Relaxed structures from a DFT study of Ru (P63/mmc); in shear on (10-10) along [0001]

They can include metastable forms, forms that only their symmetry keeps from distorting, and reference structures, such as a clean host or a free molecule. Many lattices were held, and may come from another functional.

The crystal (Ru), relaxed in r2SCAN with its shear strain held at 1.4% and its other strains free:
{"group": "C2/m", "cell": {"a": 4.684, "b": 2.704, "c": 4.261, "beta": 90.8}, "sites": [["Ru", "4i", 0.1667, 0.5, 0.75]]}

The crystal (Ru), relaxed in r2SCAN with its shear strain held at 3.5% and its other strains free:
{"group": "C2/m", "cell": {"a": 4.688, "b": 2.704, "c": 4.263, "beta": 92.0}, "sites": [["Ru", "4i", 0.167, 0.5, 0.75]]}

The crystal (Ru), relaxed in r2SCAN with its shear strain held at 7% and its other strains free:
{"group": "C2/m", "cell": {"a": 4.701, "b": 2.703, "c": 4.271, "beta": 94.0}, "sites": [["Ru", "4i", 0.1682, 0.5, 0.7498]]}

The crystal (Ru), relaxed in r2SCAN with its shear strain held at 10.5% and its other strains free:
{"group": "C2/m", "cell": {"a": 4.72, "b": 2.7, "c": 4.288, "beta": 95.98}, "sites": [["Ru", "4i", 0.171, 0.5, 0.7488]]}

The crystal (Ru), relaxed in r2SCAN with its shear strain held at 17.5% and its other strains free:
{"group": "C2/m", "cell": {"a": 4.71, "b": 2.687, "c": 4.399, "beta": 100.02}, "sites": [["Ru", "4i", 0.1896, 0.5, 0.7418]]}

The crystal (Ru), relaxed in r2SCAN with its shear strain held at 12.25% and its other strains free:
{"group": "C2/m", "cell": {"a": 4.73, "b": 2.698, "c": 4.3, "beta": 96.97}, "sites": [["Ru", "4i", 0.1732, 0.5, 0.7479]]}

The crystal (Ru), relaxed in r2SCAN with its shear strain held at 15.75% and its other strains free:
{"group": "C2/m", "cell": {"a": 4.738, "b": 2.691, "c": 4.346, "beta": 98.96}, "sites": [["Ru", "4i", 0.1812, 0.5, 0.7449]]}

The crystal (Ru), relaxed in r2SCAN with its shear strain held at 14.87% and its other strains free:
{"group": "C2/m", "cell": {"a": 4.743, "b": 2.693, "c": 4.327, "beta": 98.44}, "sites": [["Ru", "4i", 0.1779, 0.5, 0.7461]]}

The crystal (Ru), relaxed in r2SCAN with its shear strain held at 14% and its other strains free:
{"group": "C2/m", "cell": {"a": 4.739, "b": 2.695, "c": 4.316, "beta": 97.95}, "sites": [["Ru", "4i", 0.176, 0.5, 0.7468]]}

The crystal (Ru), relaxed in PBEsol with its shear strain held at 1.4% and its other strains free:
{"group": "C2/m", "cell": {"a": 4.663, "b": 2.692, "c": 4.247, "beta": 90.8}, "sites": [["Ru", "4i", 0.1667, 0.5, 0.75]]}

The crystal (Ru), relaxed in PBEsol with its shear strain held at 3.5% and its other strains free:
{"group": "C2/m", "cell": {"a": 4.666, "b": 2.692, "c": 4.25, "beta": 92.0}, "sites": [["Ru", "4i", 0.167, 0.5, 0.75]]}

The crystal (Ru), relaxed in PBEsol with its shear strain held at 7% and its other strains free:
{"group": "C2/m", "cell": {"a": 4.679, "b": 2.691, "c": 4.258, "beta": 94.0}, "sites": [["Ru", "4i", 0.1682, 0.5, 0.7498]]}

The crystal (Ru), relaxed in PBEsol with its shear strain held at 10.5% and its other strains free:
{"group": "C2/m", "cell": {"a": 4.698, "b": 2.688, "c": 4.274, "beta": 95.98}, "sites": [["Ru", "4i", 0.171, 0.5, 0.7488]]}

The crystal (Ru), relaxed in PBEsol with its shear strain held at 14% and its other strains free:
{"group": "C2/m", "cell": {"a": 4.716, "b": 2.683, "c": 4.303, "beta": 97.95}, "sites": [["Ru", "4i", 0.1761, 0.5, 0.7468]]}

The crystal (Ru), relaxed in PBEsol with its shear strain held at 17.5% and its other strains free:
{"group": "C2/m", "cell": {"a": 4.683, "b": 2.676, "c": 4.389, "beta": 100.03}, "sites": [["Ru", "4i", 0.1904, 0.5, 0.2417]]}

The crystal (Ru), relaxed in PBEsol with its shear strain held at 12.25% and its other strains free:
{"group": "C2/m", "cell": {"a": 4.707, "b": 2.685, "c": 4.287, "beta": 96.97}, "sites": [["Ru", "4i", 0.1733, 0.5, 0.7479]]}

The crystal (Ru), relaxed in PBEsol with its shear strain held at 15.75% and its other strains free:
{"group": "C2/m", "cell": {"a": 4.713, "b": 2.679, "c": 4.334, "beta": 98.96}, "sites": [["Ru", "4i", 0.1816, 0.5, 0.7448]]}

The crystal (Ru), relaxed in PBEsol with its shear strain held at 14.87% and its other strains free:
{"group": "C2/m", "cell": {"a": 4.717, "b": 2.681, "c": 4.315, "beta": 98.45}, "sites": [["Ru", "4i", 0.1783, 0.5, 0.746]]}

The crystal (Ru), relaxed in PBEsol with its shear strain held at 13.51% and its other strains free:
{"group": "C2/m", "cell": {"a": 4.714, "b": 2.684, "c": 4.298, "beta": 97.68}, "sites": [["Ru", "4i", 0.1752, 0.5, 0.7472]]}

The crystal (Ru), relaxed in RPBE with its shear strain held at 1.4% and its other strains free:
{"group": "C2/m", "cell": {"a": 4.738, "b": 2.735, "c": 4.311, "beta": 90.8}, "sites": [["Ru", "4i", 0.1667, 0.5, 0.75]]}

The crystal (Ru), relaxed in RPBE with its shear strain held at 3.5% and its other strains free:
{"group": "C2/m", "cell": {"a": 4.741, "b": 2.735, "c": 4.314, "beta": 92.0}, "sites": [["Ru", "4i", 0.167, 0.5, 0.25]]}

The crystal (Ru), relaxed in RPBE with its shear strain held at 7% and its other strains free:
{"group": "C2/m", "cell": {"a": 4.754, "b": 2.734, "c": 4.322, "beta": 94.0}, "sites": [["Ru", "4i", 0.1682, 0.5, 0.7498]]}

The crystal (Ru), relaxed in RPBE with its shear strain held at 10.5% and its other strains free:
{"group": "C2/m", "cell": {"a": 4.774, "b": 2.731, "c": 4.339, "beta": 95.98}, "sites": [["Ru", "4i", 0.1711, 0.5, 0.7488]]}

The crystal (Ru), relaxed in RPBE with its shear strain held at 14% and its other strains free:
{"group": "C2/m", "cell": {"a": 4.794, "b": 2.725, "c": 4.369, "beta": 97.95}, "sites": [["Ru", "4i", 0.1763, 0.5, 0.7466]]}

The crystal (Ru), relaxed in RPBE with its shear strain held at 17.5% and its other strains free:
{"group": "C2/m", "cell": {"a": 4.762, "b": 2.718, "c": 4.456, "beta": 100.03}, "sites": [["Ru", "4i", 0.1902, 0.5, 0.7414]]}

The crystal (Ru), relaxed in RPBE with its shear strain held at 12.25% and its other strains free:
{"group": "C2/m", "cell": {"a": 4.784, "b": 2.728, "c": 4.353, "beta": 96.97}, "sites": [["Ru", "4i", 0.1734, 0.5, 0.7477]]}

The crystal (Ru), relaxed in RPBE with its shear strain held at 15.75% and its other strains free:
{"group": "C2/m", "cell": {"a": 4.791, "b": 2.721, "c": 4.401, "beta": 98.96}, "sites": [["Ru", "4i", 0.1818, 0.5, 0.2445]]}

The crystal (Ru), relaxed in RPBE with its shear strain held at 14.87% and its other strains free:
{"group": "C2/m", "cell": {"a": 4.795, "b": 2.724, "c": 4.382, "beta": 98.45}, "sites": [["Ru", "4i", 0.1786, 0.5, 0.7458]]}

The crystal (Ru), relaxed in RPBE with its shear strain held at 13.4% and its other strains free:
{"group": "C2/m", "cell": {"a": 4.791, "b": 2.727, "c": 4.363, "beta": 97.61}, "sites": [["Ru", "4i", 0.1752, 0.5, 0.7471]]}
